Relaxed surfaces of HfCoIn (Cmcm)

Miller indices refer to the conventional cell with roughly a = 3.3 Å, b = 16.8 Å, c = 4.1 Å. A slab's termination, or an adsorbate's site, needn't be the most stable one. Unless it was free, the lattice is the bulk crystal's, which may come from another functional.

A (010) slab (2 Co, 2 Hf and 2 In atoms), relaxed in RPBE:
6
Lattice="3.2959 0 0 0 4.1314 0 0 0 21.8198" pbc="T T F"
In 0 3.099 7.463
Hf 1.648 1.033 9.624
Co 0 3.099 10.117
Co 0 1.033 11.703
Hf 1.648 3.099 12.196
In 0 1.033 14.357

A (010) slab with N added as an adsorbate (4 Co, 4 Hf, 4 In and 1 N atoms), relaxed in RPBE with the first 6 atoms held:
13
Lattice="3.2959 4.1314 0 -3.2959 4.1314 0 0 0 21.8198" pbc="T T F"
In 0 3.099 6.213
In 0 7.23 6.213
Hf -1.648 5.164 8.374
Hf 1.648 5.164 8.374
Co 0 3.099 8.867
Co 0 7.23 8.867
Co -0.113 1.037 10.4
Co 0.114 5.167 10.4
Hf -1.648 3.194 10.88
Hf 1.65 3.019 11.195
In -0.17 1.2 13.078
In 0.185 5.341 13.079
N 1.652 2.397 13.172

A (010) slab with N added as an adsorbate (4 Co, 4 Hf, 4 In and 1 N atoms), relaxed in RPBE with the first 6 atoms held:
13
Lattice="3.2959 4.1314 0 -3.2959 4.1314 0 0 0 21.8198" pbc="T T F"
In 0 3.099 6.213
In 0 7.23 6.213
Hf -1.648 5.164 8.374
Hf 1.648 5.164 8.374
Co 0 3.099 8.867
Co 0 7.23 8.867
Co 0 1.033 10.389
Co 0 5.164 10.389
Hf -1.648 3.099 10.923
Hf 1.648 3.099 11.182
In 0 1.033 13.069
In 0 5.164 13.069
N 1.648 3.099 13.24

A (010) slab with N added as an adsorbate (4 Co, 4 Hf, 4 In and 1 N atoms), relaxed in RPBE with the first 6 atoms held:
13
Lattice="3.2959 4.1314 0 -3.2959 4.1314 0 0 0 21.8198" pbc="T T F"
In 0 3.099 6.213
In 0 7.23 6.213
Hf -1.648 5.164 8.374
Hf 1.648 5.164 8.374
Co 0 3.099 8.867
Co 0 7.23 8.867
Co -0.001 1.033 10.535
Co -0.001 5.164 10.535
Hf -1.623 3.099 10.974
Hf 1.622 3.099 10.973
N -0.001 7.23 12.224
In -0.001 1.083 13.361
In -0.001 5.114 13.361

A (010) slab (4 Co, 4 Hf and 4 In atoms), relaxed in r2SCAN:
12
Lattice="3.2181 0 0 0 4.1271 0 0 0 29.9545" pbc="T T F"
In 0 3.095 7.434
Hf 1.609 1.032 9.535
Co 0 3.095 10.027
Co 0 1.032 11.641
Hf 1.609 3.095 12.137
In 0 1.032 14.187
In 1.609 3.095 15.767
Hf 0 1.032 17.818
Co 1.609 3.095 18.314
Co 1.609 1.032 19.927
Hf 0 3.095 20.419
In 1.609 1.032 22.52

A (010) slab with F added as an adsorbate (16 Co, 1 F, 16 Hf and 16 In atoms, net moment 0.5 μB), relaxed in r2SCAN with the first 24 atoms held:
49
Lattice="6.4362 4.1271 0 -6.4362 4.1271 0 0 0 29.9545" pbc="T T F"
In -3.218 3.095 6.184
In 0 3.095 6.184
In 3.218 3.095 6.184
In 0 7.222 6.184
Hf -1.609 1.032 8.285
Hf 1.609 1.032 8.285
Hf -1.609 5.159 8.285
Hf 1.609 5.159 8.285
Co -3.218 3.095 8.777
Co 0 3.095 8.777
Co 3.218 3.095 8.777
Co 0 7.222 8.777
Co 0 1.032 10.391
Co -3.218 5.159 10.391
Co 0 5.159 10.391
Co 3.218 5.159 10.391
Hf -4.827 3.095 10.887
Hf -1.609 3.095 10.887
Hf 1.609 3.095 10.887
Hf 4.827 3.095 10.887
In 0 1.032 12.937
In -3.218 5.159 12.937
In 0 5.159 12.937
In 3.218 5.159 12.937
In -4.825 3.101 14.522
In -1.611 3.101 14.522
In 1.621 3.09 14.523
In 4.815 3.09 14.523
Hf 0.003 1.033 16.563
Hf -3.218 5.134 16.642
Hf -0.003 5.16 16.563
Hf 3.218 5.193 16.587
Co -4.833 3.101 17.067
Co -1.603 3.101 17.067
Co 1.623 3.095 17.063
Co 4.813 3.095 17.063
Co -1.595 1.036 18.691
Co 1.597 1.027 18.747
Co -1.597 5.155 18.747
Co 1.595 5.163 18.691
Hf -0.005 3.078 19.096
Hf 0.005 7.206 19.096
Hf 3.218 3.147 19.164
Hf -3.218 3.061 19.346
In -1.156 0.876 21.241
In 1.156 5.003 21.241
In 1.721 1.489 21.377
F -3.218 2.894 21.356
In -1.721 5.616 21.377

A (010) slab (16 Co, 16 Hf and 16 In atoms, net moment 0.1 μB), relaxed in r2SCAN with the first 24 atoms held:
48
Lattice="6.4362 4.1271 0 -6.4362 4.1271 0 0 0 29.9545" pbc="T T F"
In -3.218 3.095 6.184
In 0 3.095 6.184
In 3.218 3.095 6.184
In 0 7.222 6.184
Hf -1.609 1.032 8.285
Hf 1.609 1.032 8.285
Hf -1.609 5.159 8.285
Hf 1.609 5.159 8.285
Co -3.218 3.095 8.777
Co 0 3.095 8.777
Co 3.218 3.095 8.777
Co 0 7.222 8.777
Co 0 1.032 10.391
Co -3.218 5.159 10.391
Co 0 5.159 10.391
Co 3.218 5.159 10.391
Hf -4.827 3.095 10.887
Hf -1.609 3.095 10.887
Hf 1.609 3.095 10.887
Hf 4.827 3.095 10.887
In 0 1.032 12.937
In -3.218 5.159 12.937
In 0 5.159 12.937
In 3.218 5.159 12.937
In -4.827 3.099 14.523
In -1.609 3.099 14.523
In 1.611 3.091 14.522
In -1.611 7.218 14.522
Hf -0.003 1.034 16.568
Hf -3.218 5.161 16.598
Hf 0.003 5.161 16.568
Hf 3.218 5.161 16.564
Co -4.82 3.099 17.071
Co -1.616 3.099 17.071
Co 1.611 3.099 17.07
Co 4.825 3.099 17.07
Co 1.597 1.036 18.705
Co -1.597 5.163 18.705
Co 1.616 5.162 18.69
Co 4.82 5.162 18.69
Hf 0.001 3.098 19.148
Hf -0.001 7.226 19.148
Hf -3.218 3.083 19.182
Hf 3.218 3.117 19.186
In -1.329 1.038 21.255
In -4.72 5.167 21.307
In -1.716 5.167 21.307
In 1.329 5.165 21.255
